Relaxed surfaces of HgGa2S4 (I-4)

Miller indices refer to the conventional cell with roughly a = 5.5 Å, c = 10.2 Å. A slab's termination, or an adsorbate's site, needn't be the most stable one. Unless it was free, the lattice is the bulk crystal's, which may come from another functional.

A (110) slab (16 Ga, 8 Hg and 32 S atoms), relaxed in r2SCAN+rVV10 with the first 22 atoms held:
56
Lattice="7.7479 0 0 0 10.165 0 0 0 29.6358" pbc="T T F"
Ga 0 0 12.881
Hg 3.874 0 12.881
S 1.782 1.408 12.911
S 5.966 1.408 12.851
Hg 0 5.083 12.881
Ga 3.874 5.083 12.881
S 2.092 6.491 12.851
S 5.656 6.491 12.911
S 3.844 3.674 14.663
S 7.718 8.757 14.663
Ga 5.811 2.541 14.818
Ga 1.937 7.624 14.818
S 0.03 3.674 14.973
S 3.904 8.757 14.973
S 2.092 1.408 16.725
S 5.966 6.491 16.725
Hg 0 0 16.755
Ga 3.874 0 16.755
S 5.656 1.408 16.785
Ga 0 5.083 16.755
Hg 3.874 5.083 16.755
S 1.782 6.491 16.785
S 6.892 3.815 7.088
S 2.854 4.622 7.62
S 2.416 8.332 7.577
S 5.173 0.86 8.034
Ga 3.599 6.644 8.221
Ga 0.799 4.215 8.394
Hg 5.19 3.512 8.844
S 5.702 6.61 8.939
Ga 3.44 9.868 8.867
S 1.776 1.332 8.998
Hg 7.159 0.311 9.228
S 0.187 3.871 10.586
Ga 1.968 2.501 10.937
Ga 5.62 7.663 10.913
S 3.628 8.749 10.869
S 7.636 8.792 11.044
S 3.944 3.614 11.083
S 0.112 3.709 18.591
S 3.804 8.696 18.553
Ga 2.128 2.581 18.722
Ga 5.78 7.584 18.698
S 4.12 3.666 18.767
S 7.561 8.953 19.05
Hg 0.589 5.394 20.408
S 5.972 6.414 20.638
S 2.045 1.527 20.697
Ga 4.308 4.785 20.769
Hg 2.557 8.594 20.791
Ga 6.949 9.298 21.242
Ga 4.149 1.562 21.415
S 2.575 5.943 21.601
S 4.894 9.704 22.016
S 5.332 3.249 22.059
S 0.855 8.897 22.548

A (110) slab (24 Ga, 12 Hg and 48 S atoms), relaxed in r2SCAN+rVV10 with the first 26 atoms held:
84
Lattice="7.7479 0 0 0 10.165 0 0 0 37.3837" pbc="T T F"
S 0.03 3.674 14.973
S 3.904 8.757 14.973
S 2.092 1.408 16.725
S 5.966 6.491 16.725
Hg 0 0 16.755
Ga 3.874 0 16.755
S 5.656 1.408 16.785
Ga 0 5.083 16.755
Hg 3.874 5.083 16.755
S 1.782 6.491 16.785
S 7.718 3.674 18.536
S 3.844 8.757 18.536
Ga 1.937 2.541 18.692
Ga 5.811 7.624 18.692
S 3.904 3.674 18.847
S 0.03 8.757 18.847
Ga 0 0 20.629
Hg 3.874 0 20.629
S 5.966 1.408 20.599
Hg 0 5.083 20.629
Ga 3.874 5.083 20.629
S 2.092 6.491 20.599
S 1.782 1.408 20.659
S 5.656 6.491 20.659
S 3.844 3.674 22.41
S 7.718 8.757 22.41
S 6.817 3.81 7.053
S 2.759 4.618 7.576
S 2.222 8.34 7.633
S 5.037 0.842 7.982
Ga 3.449 6.655 8.185
Ga 0.721 4.15 8.383
Hg 5.081 3.52 8.757
S 5.56 6.651 8.863
Ga 3.306 9.884 8.871
S 1.64 1.361 8.989
Hg 7.024 0.329 9.185
S 0.119 3.927 10.582
Ga 5.506 7.719 10.824
Ga 1.841 2.503 10.945
S 3.553 8.854 10.908
S 3.891 3.501 11.031
S 7.56 8.777 10.967
S 5.976 1.416 12.831
Ga 3.868 4.991 12.767
S 2.085 6.434 12.824
S 5.546 6.499 12.789
Ga 7.697 10.083 12.837
Hg 3.824 0.148 12.95
S 1.651 1.428 12.936
Hg 7.656 5.194 12.912
S 3.841 3.666 14.626
S 7.714 8.705 14.641
Ga 5.809 2.541 14.808
Ga 1.956 7.594 14.792
Ga 5.792 2.512 22.592
Ga 1.938 7.624 22.576
S 0.034 3.623 22.742
S 3.907 8.748 22.758
Hg 3.923 5.23 24.434
S 6.097 6.51 24.448
Hg 0.092 0.111 24.471
Ga 0.051 5 24.546
S 2.202 1.416 24.595
S 5.663 1.351 24.56
S 1.772 6.498 24.552
Ga 3.88 10.074 24.617
S 0.188 3.695 26.416
Ga 5.907 7.585 26.438
S 3.857 8.584 26.353
S 4.195 3.772 26.476
Ga 2.242 2.636 26.559
S 7.629 9.009 26.802
Hg 0.724 5.412 28.199
S 6.108 6.443 28.394
S 2.187 1.569 28.521
Ga 4.442 4.802 28.512
Hg 2.667 8.603 28.626
Ga 7.027 9.233 29.001
Ga 4.299 1.573 29.199
S 2.711 5.924 29.402
S 5.525 3.258 29.751
S 4.989 9.701 29.808
S 0.931 8.892 30.331
